Relaxed point defects in SnPt8 (I4/mmm)

Each is one defect in a periodic cell, named by the atoms that it adds and removes. Nearby atoms may have rearranged, and its site needn't be the most stable one. Unless it was free, the lattice is the bulk crystal's, which may come from another functional.

One Pt vacancy (Pt47Sn6), relaxed in r2SCAN:
53
Lattice="8.4271 0 -3.977 8.4271 -8.4271 -7.9541 0 0 -11.9311" pbc="T T T"
Pt 11.273 -8.393 -19.889
Pt 13.999 -5.626 -19.893
Pt 9.902 -6.963 -17.983
Sn 12.581 -4.285 -17.973
Pt 7.048 -7.013 -17.898
Pt 12.654 -7.026 -17.939
Pt 9.842 -4.216 -17.937
Sn 8.454 -8.408 -15.927
Pt 11.254 -8.416 -15.925
Pt 8.47 -5.613 -15.932
Pt 11.258 -5.627 -15.921
Pt 14.053 -5.642 -15.918
Pt 8.416 -2.796 -15.902
Pt 11.231 -2.831 -15.925
Pt 7.033 -7.032 -13.934
Pt 9.835 -7.019 -13.92
Pt 12.656 -7.039 -13.914
Pt 7.005 -4.235 -13.938
Pt 9.815 -4.198 -13.925
Sn 12.631 -4.224 -13.92
Pt 4.201 -1.41 -13.932
Pt 7.02 -1.395 -13.93
Pt 5.59 -2.844 -11.961
Pt 8.398 -2.788 -11.951
Sn 8.446 -8.4 -11.912
Pt 11.241 -8.384 -11.907
Pt 8.438 -5.6 -11.914
Pt 11.227 -5.596 -11.918
Pt 14.023 -5.623 -11.914
Pt 11.212 -2.801 -11.921
Pt 5.626 -0.012 -11.945
Pt 1.413 -1.371 -9.963
Pt 4.219 -1.414 -9.951
Pt 7.056 -7.014 -9.922
Pt 9.891 -6.952 -9.856
Pt 12.638 -7.012 -9.902
Sn 12.569 -4.273 -9.866
Pt 7.013 -4.208 -9.934
Pt 9.828 -4.2 -9.9
Pt 7.018 -1.409 -9.943
Sn 8.456 -8.398 -7.954
Pt 8.461 -5.581 -7.95
Pt 11.228 -2.855 -7.946
Pt 5.583 -2.837 -7.924
Pt 8.416 -2.801 -7.94
Pt 5.639 -0.029 -7.934
Pt 7.017 -4.226 -5.954
Pt 1.396 -1.394 -5.951
Pt 7.032 -1.407 -5.955
Pt 4.192 -1.422 -5.947
Pt 5.602 -2.825 -3.977
Pt 5.631 -0.012 -3.983
Pt 1.414 -1.379 -1.987
